Relaxed structures: P-6m2 MoP(10-11) on Fm-3m Cu(111)

2 cells of MoP(10-11) on 5 of Cu(111), with [11-2-3] along [1-21]; the film is strained by +4.6% and −3.5% in the plane and +0.0% along its normal. The learned potential PET-MAD placed the film on the substrate, for up to three pairs of terminations. DFT then relaxed up to 6 Å on each side of the interface, with the rest of the substrate held and the rest of the film rigid, and the same atoms of each slab alone.

The interface (30 Cu, 12 Mo and 12 P atoms), relaxed in r2SCAN+rVV10:
54
Lattice="0 4.3716 0 -6.3098 -2.1858 0 0 0 38.4" pbc="T T F"
Cu -5.047 -1.462 7.664
Cu -3.785 0.724 7.664
Cu -1.261 0.724 7.664
Cu -2.523 2.909 7.664
Cu 0.001 2.909 7.664
Cu -3.786 -0.734 9.692
Cu -5.048 1.452 9.692
Cu -2.524 1.452 9.692
Cu 0 1.452 9.692
Cu -1.262 3.638 9.692
Cu -6.305 -2.184 11.724
Cu -5.043 0.002 11.724
Cu -2.519 0.002 11.724
Cu -3.781 2.188 11.724
Cu -1.257 2.188 11.724
Cu -5.052 -1.447 13.786
Cu -3.793 0.739 13.758
Cu -1.256 0.731 13.776
Cu -2.514 2.924 13.76
Cu -0.006 2.906 13.786
Cu -3.756 -0.713 15.785
Cu -5.056 1.464 15.811
Cu -2.517 1.478 15.786
Cu -1.234 3.663 15.837
Cu -0.003 1.446 15.887
Cu -4.961 -0.015 17.819
Cu -2.489 0.079 17.828
Cu -3.811 2.193 17.797
Cu -1.287 2.241 17.901
Cu -6.298 2.172 18.055
Mo -3.003 3.224 20.042
Mo -6.162 -0.053 20.062
P -2.034 1.044 20.063
P -5.171 2.141 20.129
Mo -0.769 -0.107 22.022
Mo -3.892 0.973 22.014
P -6.119 -0.096 22.424
P -2.961 3.172 22.413
Mo -4.784 -1.214 24.12
Mo -1.632 2.067 24.125
P -0.694 -0.118 24.467
P -3.847 0.971 24.467
Mo -2.499 -0.104 26.203
Mo -5.654 0.989 26.203
P -4.729 -1.194 26.571
P -1.574 2.085 26.571
Mo -0.225 0.996 28.289
Mo -3.38 2.088 28.289
P -2.459 -0.108 28.667
P -5.614 0.985 28.667
Mo -4.266 -0.125 30.28
Mo -1.111 3.153 30.28
P -0.136 0.975 30.795
P -3.291 2.068 30.795

The strained slab of P-6m2 MoP(10-11) alone (12 Mo and 12 P atoms), relaxed in r2SCAN+rVV10:
24
Lattice="0 4.3716 0 -6.3098 -2.1858 0 0 0 24" pbc="T T F"
Mo -6.165 -0.087 6.629
Mo -3.01 3.192 6.629
P -2.033 1.045 6.698
P -5.188 2.138 6.698
Mo -0.759 -0.134 8.595
Mo -3.913 0.959 8.595
P -6.119 -0.124 8.953
P -2.964 3.155 8.953
Mo -4.794 -1.233 10.677
Mo -1.639 2.045 10.677
P -0.7 -0.139 11.027
P -3.855 0.954 11.027
Mo -2.511 -0.131 12.76
Mo -5.665 0.962 12.76
P -4.74 -1.22 13.128
P -1.585 2.059 13.128
Mo -0.237 0.969 14.845
Mo -3.392 2.062 14.845
P -2.47 -0.134 15.223
P -5.625 0.959 15.223
Mo -4.277 -0.152 16.837
Mo -1.123 3.127 16.837
P -0.147 0.948 17.352
P -3.302 2.041 17.352
